Relaxed surfaces of BaTa2S4 (Pbcm)

Miller indices refer to the conventional cell with roughly a = 5.8 Å, b = 16.1 Å, c = 6.7 Å. A slab's termination, or an adsorbate's site, needn't be the most stable one. Unless it was free, the lattice is the bulk crystal's, which may come from another functional.

A (221) slab (20 Ba, 80 S and 40 Ta atoms), relaxed in r2SCAN+rVV10 with the first 70 atoms held:
140
Lattice="14.6732 0 0 2.3294 16.4577 0 0 0 30.6567" pbc="T T F"
S 4.256 5.585 12.3
S 12.746 13.806 12.276
Ta 15.063 3.97 12.375
Ba 7.667 16.375 12.421
S 13.111 2.43 12.617
Ta 10.814 12.248 12.574
S 6.978 10.688 12.703
S 10.025 5.77 12.884
Ta 6.188 4.21 13.013
S 3.892 14.028 12.97
Ba 9.335 0.083 13.166
Ta 1.939 12.487 13.212
S 4.256 2.652 13.311
S 12.746 10.872 13.287
S 9.66 14.242 13.543
Ta 11.977 4.407 13.642
S 1.17 6.022 13.568
Ba 10.753 8.501 13.717
Ta 7.728 12.72 13.829
S 3.851 11.069 13.889
S 10.066 2.873 13.983
S 15.438 14.458 14.139
S 6.98 6.262 14.233
Ta 3.103 4.611 14.293
Ba 14.751 8.83 14.405
Ta 13.527 12.924 14.479
S 1.17 3.089 14.579
S 9.66 11.309 14.554
S 12.758 6.459 14.835
S 6.574 14.679 14.811
Ta 8.891 4.844 14.91
Ba 13.839 0.791 14.956
Ta 4.642 13.121 15.109
S 6.939 3.303 15.152
S 15.479 11.561 15.238
S 3.853 6.643 15.419
Ta 14.69 5.083 15.548
S 12.393 14.902 15.505
Ba 3.164 0.956 15.701
Ta 10.441 13.361 15.747
S 12.758 3.526 15.846
S 6.575 11.746 15.821
S 9.672 6.896 16.103
S 3.489 15.116 16.078
Ta 5.805 5.281 16.177
Ba 4.581 9.375 16.251
S 12.352 11.943 16.424
Ta 16.23 13.593 16.364
S 3.894 3.747 16.518
S 9.266 15.332 16.674
Ta 11.604 5.485 16.827
S 15.481 7.135 16.768
Ba 8.579 9.704 16.94
Ta 7.355 13.798 17.014
S 9.672 3.962 17.114
S 3.488 12.183 17.089
S 15.076 15.553 17.345
Ta 2.719 5.717 17.445
S 6.586 7.333 17.37
Ba 7.667 1.665 17.491
Ta 13.144 13.995 17.644
S 0.767 4.177 17.687
S 9.307 12.435 17.773
S 12.354 7.517 17.954
S 6.221 15.775 18.039
Ta 8.518 5.957 18.083
Ba 11.665 1.83 18.236
Ta 4.269 14.235 18.282
S 6.586 4.399 18.381
S 15.076 12.619 18.356
S 16.085 12.758 7.972
S 13.628 3.96 8.553
Ta 14.762 11.031 8.64
S 1.671 9.31 8.671
S 12.799 12.466 9.011
Ba 12.36 6.728 9.086
S 4.377 12.676 9.646
Ba 13.862 15.334 9.63
S 10.433 4.607 9.768
S 13.729 1.055 9.865
Ta 0.76 2.765 9.855
S 9.216 9.478 9.986
S 2.896 1.505 10.065
Ta 11.076 11.069 10.081
Ta 2.364 11.408 10.119
S 1.492 4.986 10.211
S 13.072 9.583 10.247
S 10.038 13.23 10.322
Ba 3.525 15.418 10.28
Ta 12.367 3.266 10.51
S 10.456 1.656 10.768
S 4.288 9.877 10.852
S 7.329 4.986 10.987
Ta 8.504 11.562 11.027
Ba 2.284 7.677 11.147
S 15.85 13.402 11.073
Ta 3.019 3.532 11.349
Ta 13.885 11.811 11.307
Ba 6.723 7.902 11.399
S 6.954 13.5 11.532
S 13.131 5.362 11.671
Ta 9.295 3.684 11.765
Ta 5 12.016 11.948
S 7.348 2.149 12.087
S 15.841 10.426 12.061
S 3.492 7.779 18.596
S 11.984 16.056 18.57
Ta 14.332 6.188 18.708
Ta 10.037 14.521 18.892
S 6.201 12.843 18.986
S 12.379 4.705 19.125
Ta 5.447 6.394 19.35
Ba 12.609 10.303 19.257
Ta 16.313 14.673 19.308
Ba 2.374 10.527 19.509
S 3.483 4.803 19.584
Ta 10.828 6.642 19.63
S 12.003 13.218 19.67
S 15.044 8.328 19.805
S 6.547 0.091 19.888
Ta 6.966 14.939 20.147
S 9.294 4.974 20.334
Ba 1.134 2.787 20.377
S 6.26 8.622 20.41
S 3.167 13.219 20.446
Ta 2.295 6.796 20.538
S 14.107 0.242 20.592
Ta 8.256 7.136 20.576
S 10.116 8.727 20.671
S 3.273 0.692 20.792
Ta 3.899 15.44 20.802
S 8.9 13.598 20.889
Ba 5.47 2.871 21.027
S 14.955 5.528 21.01
S 6.533 5.738 21.646
Ba 6.972 11.477 21.571
Ta 4.57 7.174 22.016
S 2.988 8.894 21.986
S 5.704 14.244 22.103
S 3.247 5.447 22.685

A (021) slab (12 Ba, 48 S and 24 Ta atoms), relaxed in r2SCAN+rVV10 with the first 50 atoms held:
84
Lattice="5.8464 0 0 0 20.5724 0 0 0 33.0982" pbc="T T F"
S 2.937 3.97 12.474
S 2.909 14.256 12.474
Ba 1.779 1.133 12.704
Ta 3.914 6.23 12.744
Ba 4.067 11.419 12.704
Ta 1.932 16.516 12.744
S 2.937 8.517 12.989
S 2.909 18.804 12.989
S 0.054 5.063 13.753
S 5.792 15.349 13.753
Ta 0.979 7.344 14.004
Ta 4.867 17.63 14.004
S 0.054 9.625 14.255
S 5.792 19.912 14.255
S 2.937 6.171 15.019
S 2.909 16.457 15.019
Ba 4.067 3.269 15.305
Ta 3.914 8.459 15.265
Ba 1.779 13.555 15.305
Ta 1.932 18.745 15.265
S 2.909 0.432 15.534
S 2.937 10.719 15.534
S 5.797 7.283 16.281
S 0.049 17.57 16.281
Ta 0.979 9.545 16.549
Ta 4.867 19.831 16.549
S 0.049 1.521 16.817
S 5.797 11.807 16.817
S 2.937 8.372 17.564
S 2.909 18.658 17.564
Ta 1.932 0.345 17.834
Ba 1.779 5.535 17.793
Ta 3.914 10.632 17.834
Ba 4.067 15.822 17.793
S 2.909 2.633 18.079
S 2.937 12.919 18.079
S 0.054 9.465 18.843
S 5.792 19.751 18.843
Ta 4.867 1.46 19.094
Ta 0.979 11.746 19.094
S 5.792 3.741 19.345
S 0.054 14.028 19.345
S 2.909 0.287 20.109
S 2.937 10.573 20.109
Ta 1.932 2.575 20.354
Ba 4.067 7.671 20.394
Ta 3.914 12.861 20.354
Ba 1.779 17.957 20.394
S 2.909 4.834 20.624
S 2.937 15.121 20.624
S 3.152 3.19 8.04
S 0.047 4.841 9.109
S 5.612 15.169 9.162
Ta 1.345 2.768 9.413
S 1.219 0.349 9.638
Ba 3.957 19.363 9.949
Ta 3.787 3.997 10.242
Ba 1.773 8.944 10.193
S 2.97 6.249 10.383
S 2.766 16.393 10.363
Ta 1.255 14.254 10.648
S 1.086 11.862 10.906
S 5.63 2.808 11.396
Ta 0.981 5.1 11.44
Ta 4.878 15.56 11.499
S 5.795 7.372 11.7
S 0.014 17.754 11.737
S 0.051 1.432 21.398
S 5.833 11.622 21.361
Ta 0.968 13.816 21.599
Ta 4.865 3.704 21.658
S 0.216 5.996 21.703
S 4.76 17.514 22.192
Ta 4.592 15.123 22.45
S 2.876 2.556 22.715
S 3.08 12.983 22.735
Ta 2.06 4.807 22.856
Ba 4.073 20.433 22.905
Ba 1.89 10.013 23.149
S 4.627 8.455 23.46
Ta 4.502 6.036 23.686
S 0.234 14.207 23.936
S 5.8 3.963 23.99
S 2.694 5.614 25.058

A (111) slab (12 Ba, 48 S and 24 Ta atoms), relaxed in r2SCAN+rVV10:
84
Lattice="8.9141 0 0 3.8344 16.1734 0 0 0 27.8365" pbc="T T F"
S 2.261 6.725 7.456
S 10.677 14.513 7.806
S 8.288 3.877 8.044
S 5.67 12.042 8.171
Ta 3.933 5.399 8.329
Ta 3.774 13.485 8.865
Ba 8.627 0.996 9.019
S 5.042 3.402 9.049
Ba 6.119 9.106 8.988
Ta 1.215 5.052 9.084
S 8.192 6.793 9.145
S 5.664 14.955 9.299
S 2.757 11.386 9.351
Ba 4.171 0.548 9.671
Ta 9.995 13.101 9.699
Ba 10.341 8.747 9.844
Ta 6.936 4.783 9.967
S 1.884 2.957 10.201
S 4.967 6.417 10.237
S 8.381 11.182 10.17
Ta 6.417 12.703 10.423
S 11.617 14.57 10.796
Ta 3.749 4.397 11.084
S 7.513 2.688 11.215
S 1.799 5.985 11.235
S 8.337 14.071 11.246
S 5.243 10.727 11.422
Ta 3.319 12.332 11.617
Ta 9.463 4.009 12.088
S 7.601 5.602 12.159
S 4.362 2.304 12.308
S 5.33 13.61 12.388
S 10.905 10.37 12.491
Ta 8.991 11.989 12.547
Ta 6.286 3.717 13.086
S 1.175 1.995 13.345
S 4.399 5.278 13.318
S 7.82 10.049 13.46
S 10.864 13.257 13.518
Ba 2.429 7.495 13.742
Ta 5.881 11.596 13.658
Ba 8.845 15.661 13.784
Ba 6.486 7.474 14.095
Ba 3.903 15.481 14.052
Ta 3.033 3.373 14.179
S 6.965 1.712 14.319
S 10.008 4.92 14.376
S 4.515 9.691 14.519
S 7.739 12.974 14.492
Ta 11.543 11.252 14.751
Ta 8.837 2.98 15.29
S 6.923 4.599 15.345
S 3.584 1.359 15.449
S 4.552 12.665 15.529
S 10.227 9.368 15.678
Ta 8.365 10.96 15.749
Ta 5.595 2.637 16.22
S 3.671 4.242 16.414
S 0.577 0.898 16.59
S 7.115 8.984 16.602
S 10.316 12.281 16.621
Ta 5.165 10.572 16.752
S 6.212 0.399 17.041
Ta 2.498 2.266 17.413
S 3.947 8.552 17.6
S 7.03 12.012 17.636
S 9.447 3.787 17.667
Ta 10.892 10.186 17.87
Ba 7.487 6.222 17.992
Ta 7.833 1.868 18.137
Ba 4.743 14.421 18.165
S 3.25 0.014 18.537
S 6.157 3.583 18.486
S 9.636 8.176 18.691
Ba 2.795 5.863 18.849
Ta 7.699 9.917 18.753
S 3.872 11.567 18.788
Ba 9.202 13.973 18.818
Ta 5.14 1.484 18.971
Ta 4.981 9.57 19.508
S 3.244 2.927 19.665
S 9.541 11.092 19.792
S 7.151 0.456 20.031
S 6.653 8.244 20.38

A (111) slab (12 Ba, 48 S and 24 Ta atoms), relaxed in r2SCAN+rVV10:
84
Lattice="8.9141 0 0 3.8344 16.1734 0 0 0 27.8365" pbc="T T F"
S 1.982 6.378 7.032
S 10.762 14.448 7.674
S 8.179 3.896 8.115
S 5.721 12.01 8.156
Ta 3.68 5.59 8.33
Ta 3.823 13.475 8.814
Ba 8.614 1.025 9.001
S 4.925 3.595 9.043
Ba 6.164 9.031 8.981
Ta 1.243 5.046 9.179
S 5.706 14.965 9.232
S 8.207 6.794 9.31
S 2.788 11.378 9.31
Ta 10.061 13.124 9.601
Ba 4.099 0.74 9.691
Ba 10.536 8.588 9.675
Ta 6.927 4.782 10.024
S 8.445 11.202 10.091
S 1.834 2.932 10.273
S 4.845 6.486 10.281
Ta 6.436 12.711 10.388
S 11.652 14.594 10.719
Ta 3.695 4.394 11.149
S 8.386 14.106 11.129
S 7.457 2.672 11.253
S 1.753 5.94 11.33
S 5.273 10.751 11.372
Ta 3.354 12.357 11.558
Ta 9.422 3.975 12.179
S 7.566 5.557 12.235
S 5.356 13.654 12.337
S 4.325 2.302 12.355
S 10.929 10.388 12.412
Ta 9.028 12.007 12.478
Ta 6.253 3.685 13.161
S 1.142 1.963 13.423
S 4.375 5.25 13.386
S 7.845 10.069 13.381
S 10.88 13.289 13.444
Ta 5.912 11.625 13.592
Ba 2.436 7.484 13.741
Ba 8.823 15.697 13.712
Ba 6.478 7.485 14.096
Ba 3.925 15.446 14.124
Ta 3.002 3.344 14.244
S 6.948 1.68 14.393
S 7.772 13.006 14.414
S 9.983 4.9 14.455
S 4.539 9.719 14.45
Ta 11.575 11.284 14.675
Ta 8.8 2.962 15.358
S 6.899 4.581 15.424
S 3.558 1.315 15.499
S 4.589 12.667 15.482
S 10.263 9.412 15.601
Ta 8.406 10.994 15.657
Ta 5.56 2.612 16.279
S 3.642 4.218 16.464
S 7.161 9.029 16.506
S 10.371 12.297 16.584
S 0.528 0.863 16.708
Ta 5.219 10.575 16.687
S 6.176 0.375 17.117
Ta 2.478 2.258 17.448
S 4.069 8.483 17.555
S 7.08 12.037 17.563
S 9.383 3.767 17.746
Ta 10.901 10.187 17.813
Ba 4.815 14.229 18.145
Ta 7.767 1.845 18.235
Ba 7.292 6.381 18.162
S 6.126 3.591 18.527
S 9.621 8.175 18.527
S 3.208 0.004 18.604
Ta 7.671 9.923 18.658
S 3.989 11.374 18.793
Ba 9.214 13.944 18.835
Ba 2.75 5.938 18.855
Ta 5.091 1.494 19.022
Ta 5.234 9.379 19.507
S 3.194 2.959 19.681
S 9.649 11.073 19.722
S 7.066 0.521 20.163
S 6.933 8.591 20.804

A (113) slab (20 Ba, 80 S and 40 Ta atoms), relaxed in r2SCAN+rVV10 with the first 58 atoms held:
140
Lattice="16.6217 0 0 -6.1691 17.7439 0 0 0 27.5578" pbc="T T F"
Ta 9.565 7.832 11.539
S 4.07 4.291 11.905
Ta 0.923 8.648 11.873
S 9.287 13.187 11.915
S 2.199 0.073 11.995
S 7.448 8.958 12
Ba 7.868 0.339 12.104
Ta 10.58 4.646 12.051
Ba 13.175 9.239 12.115
Ba 15.955 0.889 12.329
Ba 4.641 9.789 12.341
S 5.061 1.17 12.445
Ta 1.929 5.482 12.394
S 10.31 10.055 12.45
S 8.439 5.837 12.539
S -2.947 14.685 12.529
Ta 11.586 1.48 12.572
Ta 2.944 2.296 12.906
S -0.042 15.695 12.943
S 11.343 6.847 12.953
S 9.443 2.699 13.071
S -1.926 11.575 13.073
Ta 6.467 16.05 13.089
S 12.379 3.617 13.447
S 1.009 12.493 13.449
Ta -2.183 16.886 13.431
S -0.89 8.345 13.567
Ta 7.508 12.896 13.614
S 4.326 17.241 13.577
Ta -1.134 13.712 13.948
S 13.399 0.507 13.991
S 2.014 9.355 13.981
S 0.143 5.137 14.07
Ta 8.523 9.71 14.126
S 5.391 14.022 14.075
Ba 5.812 5.403 14.179
Ba 11.119 14.303 14.191
Ba 13.899 5.953 14.405
Ba 2.585 14.853 14.416
S 3.005 6.234 14.52
Ta -0.127 10.546 14.469
S 8.254 15.119 14.525
S 1.166 2.005 14.605
Ta 9.53 6.544 14.647
S 6.382 10.901 14.615
S 4.07 3.015 15.018
Ta 0.888 7.36 14.981
S 9.287 11.911 15.029
S 7.387 7.763 15.147
S -3.982 16.639 15.148
Ta 10.58 3.37 15.164
Ta 1.929 4.206 15.507
S 10.322 8.681 15.523
S -1.047 17.557 15.524
S -2.947 13.409 15.642
Ta 11.621 0.217 15.69
S 8.439 4.561 15.653
Ta 2.979 1.032 16.024
S 5.872 12.704 7.174
S 8.605 6.747 7.723
S 1.374 2.699 8.134
Ta 7.74 12.357 8.395
S 8.998 14.433 8.58
Ba -5.598 17.583 8.764
Ta 9.218 8.768 8.902
S 9.967 11.138 8.924
S 7.078 10.022 9.097
S 5.109 2.415 9.175
Ta 10.306 6.191 9.342
S 14.098 1.611 9.375
Ba -1.052 4.35 9.362
S -3.088 16.049 9.425
Ba 3.834 12.962 9.502
S 11.408 8.258 9.736
Ta 2.947 2.894 9.848
S 9.583 3.854 9.839
Ba 6.802 5.202 9.825
S -0.068 16.959 9.8
S -1.848 12.803 9.926
Ta 11.879 2.612 10.037
Ba 11.843 13.422 9.979
S 10.441 0.733 10.323
S 12.487 5.013 10.277
Ta 4.039 0.408 10.421
S 1.032 13.866 10.447
Ta 6.508 17.679 10.431
S -0.829 9.645 10.465
Ta 7.544 14.044 10.543
Ta -1.138 14.991 10.839
S 5.453 15.397 10.777
S 2.078 10.658 10.872
S 0.089 6.474 11.044
Ta 8.462 10.963 11.048
S 3.041 7.393 11.349
S 8.375 16.309 11.324
Ta -0.1 11.834 11.378
S 1.105 3.293 11.487
S 6.317 12.184 11.524
S -0.007 14.517 16.034
S 9.462 1.328 16.117
S 11.228 5.533 16.225
Ta 6.459 14.74 16.187
S -1.824 10.268 16.428
Ba 15.233 1.562 16.525
Ba 3.828 10.261 16.466
Ta -2.217 15.624 16.505
S 12.346 2.408 16.576
S 1.063 11.343 16.601
Ta 7.482 11.564 16.718
S -0.979 7.095 16.813
S 4.302 15.957 16.776
Ba 6.784 2.354 16.915
Ta -1.121 12.587 16.999
Ta 8.574 8.45 17.154
Ta 0.289 9.066 17.216
Ba 11.819 11.101 17.225
S 5.354 12.783 17.215
S 7.237 16.936 17.172
S 0.141 4.085 17.352
S 8.293 13.728 17.535
Ta 1.184 6.428 17.565
S 3.149 4.862 17.688
Ta 9.099 5.799 17.709
S 6.364 9.437 17.747
S -4.305 15.318 17.964
Ta 1.938 2.586 18.176
S 4.126 1.701 18.332
S 9.106 10.621 18.273
Ba 1.498 15.254 18.472
Ta -3.547 17.609 18.53
S 2.14 8.371 18.674
Ba 5.288 6.872 18.789
S 7.407 4.695 18.915
S 10.086 7.504 18.884
S -1.463 16.233 18.907
Ta -2.496 13.865 19.039
Ba 9.491 15.855 19.023
S 0.51 0.909 19.225
S -0.308 12.955 19.307
S -4.057 12.507 19.927
